Relaxed structures: amorphous B39Si37N24 at 2.343 g/cm³

A learned potential made each cell by melting and quenching, and DFT then relaxed it at 0 K.

A cell of the glass, at a fixed density (B40N24Si38), relaxed in r2SCAN+rVV10:
102
Lattice="10.9169 0 0 0 10.9169 0 0 0 10.9169" pbc="T T T"
N 8.436 10.596 0.028
Si 6.073 7.83 0.066
B 5.17 1.954 0.188
N 6.259 6.101 0.232
B 8.369 9.272 0.529
N 8.432 1.997 0.697
Si 7.825 5.412 0.734
N 2.859 9.646 0.839
B 8.855 0.642 1.012
B 10.498 5.817 1.247
Si 4.397 10.25 1.242
N 5.567 8.936 1.365
N 5.743 2.232 1.519
N 9.191 6.326 1.505
Si 1.375 9.277 1.645
Si 1.323 6.614 1.82
N 9.074 9.132 1.792
Si 7.362 2.666 1.903
Si 2.394 2.986 1.853
Si 3.191 5.193 1.993
B 9.803 10.43 1.969
N 7.418 4.409 2.117
N 0.33 10.489 2.293
Si 4.384 1.962 2.602
Si 8.754 7.656 2.589
N 4.3 0.188 2.708
B 5.977 8.557 2.709
N 1.599 8.025 2.819
N 7.022 7.549 2.855
B 7.134 4.913 3.437
Si 1.12 2.695 3.829
B 4.998 10.56 3.823
Si 0.257 0.426 3.861
B 6.838 6.56 3.917
N 5.34 9.138 3.889
Si 8.243 2.136 3.972
Si 3.465 5.862 4.195
N 9.411 7.615 4.219
Si 9.965 3.637 4.461
Si 2.101 7.752 4.462
B 9.346 10.539 4.468
N 8.171 0.455 4.561
N 5.6 0.525 4.807
Si 5.049 2.208 4.816
Si 6.8 3.623 4.911
B 9.401 8.828 5.013
Si 9.551 6.005 5.101
B 6.894 10.883 5.12
N 6.293 6.946 5.229
B 3.347 4.376 5.515
Si 5.693 8.574 5.5
B 2.112 3.108 5.567
Si 0.924 6.101 5.688
Si 1.483 0.146 5.95
B 2.01 9.085 5.985
N 6.948 9.706 5.975
B 3.853 2.844 6.239
B 1.964 4.642 6.515
B 6.682 6.29 6.488
N 9.473 8.764 6.557
B 2.45 1.822 6.671
B 8.346 5.894 6.74
Si 10.078 3.309 6.844
Si 3.745 8.869 7.043
Si 8.262 10.052 7.025
B 1.151 3.26 7.082
Si 7.058 4.235 7.101
B 3.663 4.633 7.158
Si 1.654 7.463 7.405
Si 0.104 9.287 7.377
B 0.146 0.284 7.496
Si 9.292 1.194 7.528
B 8.875 4.633 7.834
Si 5.116 5.933 7.858
Si 9.173 7.281 7.921
Si 5.057 3.335 8.032
B 1.53 0.888 8.169
B 2.141 2.429 8.232
B 2.184 4.148 8.233
B 0.12 7.722 8.715
N 7.959 9.762 8.692
B 3.629 9.818 8.851
N 8.535 1.303 9.145
B 8.06 8.435 9.215
B 2.36 10.874 9.289
Si 4.13 7.919 9.487
B 8.212 10.889 9.583
B 2.067 1.598 9.712
B 2.965 3.163 9.651
B 3.915 0.266 9.797
Si 8.849 4.242 9.802
B 1.892 4.537 9.897
B 4.713 3.172 9.998
B 8.512 2.318 10.175
Si 5.182 5.126 10.16
B 2.554 9.423 10.292
Si 1.01 8.085 10.467
N 7.732 8.244 10.631
Si 2.795 6.166 10.701
Si 0.067 4.31 10.761
N 4.718 0.566 10.907
B 1.681 2.916 10.871

A cell of the glass, at a fixed density (B38N24Si36), relaxed in r2SCAN+rVV10:
98
Lattice="10.7605 0 0 0 10.7605 0 0 0 10.7605" pbc="T T T"
Si 9.359 1.657 0.118
B 1.509 8.178 0.122
Si 5.194 8.411 0.258
B 6.112 4.729 0.48
B 10.739 7.298 0.525
Si 1.984 5.027 0.731
Si 7.494 8.128 1.074
Si 10.239 10.494 1.065
N 3.683 5.497 1.172
N 4.818 0.636 1.33
Si 1.946 2.332 1.331
N 4.244 8.952 1.629
N 5.861 4.402 1.798
N 10.166 6.876 1.845
Si 2.497 8.835 1.772
Si 1.532 0.187 1.934
B 4.57 1.808 2.105
Si 8.18 2.218 2.066
B 4.708 10.207 2.189
N 3.431 2.571 2.306
N 1.164 4.81 2.28
B 4.466 4.984 2.251
Si 8.332 9.944 2.325
B 6.454 3.225 2.387
B 8.865 7.187 2.369
N 7.461 0.655 2.502
B 0.943 3.469 2.683
Si 0.451 6.133 3.132
N 5.566 2.355 3.248
N 5.101 10.329 3.593
Si 6.306 0.795 3.74
N 4.162 4.832 3.665
N 8.646 7.198 3.818
Si 1.88 7.895 3.833
Si 0.5 0.772 3.894
Si 3.966 3.124 3.924
Si 9.34 2.121 4.063
B 0.364 2.937 4.195
Si 7.94 8.703 4.377
N 10.299 5.438 4.471
Si 5.375 8.789 4.481
B 3.74 7.525 4.619
B 3.869 5.818 4.714
B 9.299 6.419 4.856
Si 0.651 9.523 5.168
N 7.037 0.725 5.282
B 10.541 4.219 5.302
B 8.457 0.96 5.484
Si 1.409 2.242 5.711
B 3.309 2.498 5.651
B 9.401 9.447 5.83
N 3.552 5.446 6.078
B 3.961 8.525 6.075
N 8.938 6.71 6.231
B 3.843 1.125 6.441
B 8.448 8.059 6.589
B 5.51 9.032 6.579
Si 2.776 10.065 6.571
Si 6.297 0.086 6.721
N 10.171 4.186 6.692
B 9.184 0.212 6.823
Si 3.554 3.95 6.976
Si 4.002 6.818 7.057
N 5.09 1.201 7.176
Si 9.277 5.499 7.408
B 6.498 7.843 7.382
Si 0.224 1.114 7.517
B 9.156 9.408 7.512
N 5.243 3.955 7.569
N 5.725 6.631 7.576
B 9.917 3.208 7.827
N 7.862 4.712 8.01
B 7.786 10.392 8.098
B 8.235 3.297 8.205
Si 6.225 5.155 8.247
B 6.163 9.372 8.207
Si 5.569 2.457 8.253
B 7.796 8.564 8.262
B 1.581 10.308 8.315
Si 0.008 8.807 8.458
N 7.219 2.39 8.673
B 2.719 4.072 8.835
Si 2.767 6.079 9.006
B 3.085 9.709 9.013
Si 10.533 6.511 9.078
B 4.798 9.641 9.368
Si 0.137 2.898 9.526
Si 7.555 0.914 9.62
N 4.622 2.123 9.709
B 3.483 2.93 9.679
B 1.5 9.41 9.716
N 5.932 5.261 10.048
Si 8.902 8.025 9.968
B 1.913 3.311 10.339
Si 5.238 0.593 10.379
B 1.317 6.516 10.382
Si 4.426 6.294 10.536
B 10.699 9.041 10.585

A cell of the glass, at a fixed density (B40N24Si38), relaxed in r2SCAN+rVV10:
102
Lattice="10.9169 0 0 0 10.9169 0 0 0 10.9169" pbc="T T T"
N 5.504 2.993 0.392
B 0.934 5.77 0.411
B 10.621 7.933 0.446
B 3.101 0.017 0.713
B 9.41 10.233 0.737
B 4.864 0.224 0.786
N 5.792 5.886 0.793
N 0.876 7.154 0.836
Si 6.438 1.66 0.897
N 7.557 7.829 0.855
N 10.032 0.837 1.01
B 7.172 6.455 0.958
B 4.304 9.521 0.974
Si 8.7 2.105 1.081
B 1.04 3.422 1.051
N 8.1 5.229 1.13
N 1.617 4.765 1.164
N 10.355 9.134 1.23
B 4.359 3.087 1.346
B 3.727 1.473 1.621
Si 7.548 9.428 1.592
B 5.687 10.091 1.946
B 5.268 5.389 2.012
B 2.856 9.601 1.953
N 4.231 4.341 2.087
Si 1.8 7.905 2.162
B 2.422 0.384 2.322
B 5.335 0.887 2.296
N 0.746 2.731 2.288
Si 0.439 1.001 2.408
N 8.722 3.108 2.447
B 8.211 4.487 2.399
Si 2.697 5.026 2.492
B 10.371 8.847 2.704
B 4.437 9.187 2.719
N 2.956 6.713 2.76
N 5.681 6.211 3.216
B 3.874 1.054 3.317
N 0.58 8.262 3.384
B 0.769 3.492 3.537
Si 4.407 7.383 3.514
B 3.308 10.302 3.53
Si 8.667 9.392 3.615
B 5.089 10.638 3.577
N 7.836 5.068 3.681
B 6.96 6.22 3.85
N 1.885 4.349 3.855
Si 9.11 2.551 4.072
Si 9.879 0.39 4.196
N 10.597 3.432 4.467
Si 7.814 7.727 5.036
B 1.877 5.088 5.091
Si 0.845 8.493 5.14
B 5.536 0.004 5.221
Si 4.193 1.911 5.157
Si 7.822 4.092 5.185
Si 2.988 9.653 5.406
B 10.471 4.445 5.482
N 0.611 5.403 5.717
Si 4.396 7.83 5.936
Si 5.508 3.846 6.055
Si 3.691 5.389 6.059
Si 0.287 10.735 6.055
N 9.215 4.482 6.263
B 4.3 0.163 6.355
B 0.473 6.721 6.44
Si 9.668 7.753 6.446
Si 7.161 10.809 6.505
Si 2.403 1.138 6.628
Si 6.495 8.531 6.781
Si 9.293 9.936 7.393
B 3.65 6.812 7.52
B 9.387 4.381 7.684
B 4.105 0.394 7.989
Si 1.669 6.941 8.024
B 3.068 5.337 8.117
Si 7.213 1.605 8.197
Si 6.156 3.672 8.349
N 10.358 3.563 8.447
B 2.876 1.52 8.543
Si 7.084 7.335 8.719
Si 8.034 5.281 8.836
Si 3.458 3.454 8.931
B 4.763 10.212 8.995
Si 9.262 2.312 9.121
Si 4.856 6.77 9.094
Si 2.038 8.815 9.285
B 0.145 3.937 9.7
Si 6.409 0.124 9.826
Si 8.511 9.923 9.826
Si 2.013 0.23 9.895
B 9.884 6.094 9.923
B 5.082 3.782 10.15
Si 4.158 8.65 10.116
N 0.125 5.319 10.167
Si 0.004 1.275 10.356
N 9.653 7.386 10.385
B 8.238 7.983 10.38
B 5.226 5.41 10.472
N 8.714 3.157 10.623
N 0.635 2.94 10.655
B 8.351 4.544 10.796

A cell of the glass, at a fixed density (B40N24Si38), relaxed in r2SCAN+rVV10:
102
Lattice="10.9169 0 0 0 10.9169 0 0 0 10.9169" pbc="T T T"
Si 7.506 5.543 0.121
Si 7.54 1.362 0.175
B 0.833 3.103 0.295
N 10.282 3.045 0.392
N 3.607 3.973 0.609
Si 9.429 6.681 0.983
Si 7.749 8.409 1.006
Si 9.685 0.336 1.11
Si 3.387 2.286 1.061
N 1.612 2.296 1.183
B 5.743 8.187 1.525
Si 1.301 8.568 1.504
B 2.089 10.333 1.453
B 9.816 2.325 1.57
Si 4.365 4.953 1.808
Si 0.999 0.914 2.065
Si 6.661 4.787 2.114
Si 6.281 1.57 2.294
Si 8.665 9.789 2.548
B 5.086 9.337 2.637
B 3.614 6.481 2.735
B 4.268 1.77 2.794
B 4.734 7.666 2.813
Si 3.561 10.639 2.797
N 9.467 2.812 2.884
Si 6.636 6.936 2.905
Si 7.761 3.107 3.285
Si 10.529 6.678 3.263
Si 1.878 7.217 3.292
Si 6.636 10.464 3.299
N 0.747 1.168 3.794
Si 9.685 8.685 4.2
Si 10.374 2.234 4.277
Si 2.482 9.227 4.538
N 9.841 5.851 4.645
Si 4.764 8.97 4.642
Si 4.271 2.115 4.803
N 7.805 3.154 5.033
Si 1.151 0.062 5.191
N 9.3 1.195 5.195
Si 7.106 7.105 5.238
N 0.084 3.552 5.275
B 9.059 7.057 5.251
B 6.227 10.487 5.294
B 10.182 4.798 5.51
B 8.054 1.76 5.576
N 3.028 3.199 5.673
Si 9.855 10.499 5.708
B 5.118 0.699 5.955
N 6.365 5.666 6.004
B 6.21 8.742 6.026
N 5.36 3.223 6.222
Si 6.931 4.068 6.197
B 4.066 3.934 6.331
Si 1.422 3.19 6.354
B 7.38 9.954 6.387
B 6.889 0.8 6.457
N 9.856 5.124 6.923
N 4.003 5.195 6.971
B 5.292 5.884 7.007
Si 9.352 7.788 7.116
B 5.616 2.023 7.158
Si 1.735 0.989 7.268
B 8.806 9.769 7.293
B 0.125 5.843 7.391
Si 3.949 0.331 7.524
N 0.118 7.263 7.597
N 7.869 3.772 7.712
N 1.263 4.853 7.75
B 5.617 8.524 7.656
N 2.601 7.489 7.846
B 7.644 0.016 7.86
B 9.248 4.229 7.859
Si 2.774 5.783 8.04
B 1.316 8.114 7.995
B 5.436 6.876 8.304
B 3.932 7.938 8.409
B 4.49 9.527 8.412
N 5.958 2.439 8.594
B 7.278 3.008 8.809
Si 7.291 7.719 8.767
Si 1.262 10.151 8.802
N 10.103 3.882 9.002
B 0.616 4.205 9.033
B 8.558 10.157 9.035
Si 5.119 1.135 9.395
B 5.837 9.412 9.451
B 6.973 10.849 9.64
N 3.265 5.673 9.69
B 4.397 6.691 9.732
B 6.095 6.496 9.919
B 4.199 8.899 10.005
N 8.059 2.771 10.054
B 9.46 3.244 10.146
B 7.442 9.243 10.075
Si 10.245 10.119 10.06
N 1.46 3.934 10.159
B 2.807 4.547 10.453
N 3.894 1.148 10.647
Si 2.945 10.457 10.588
Si 0.036 7.929 10.674
B 5.339 7.884 10.824
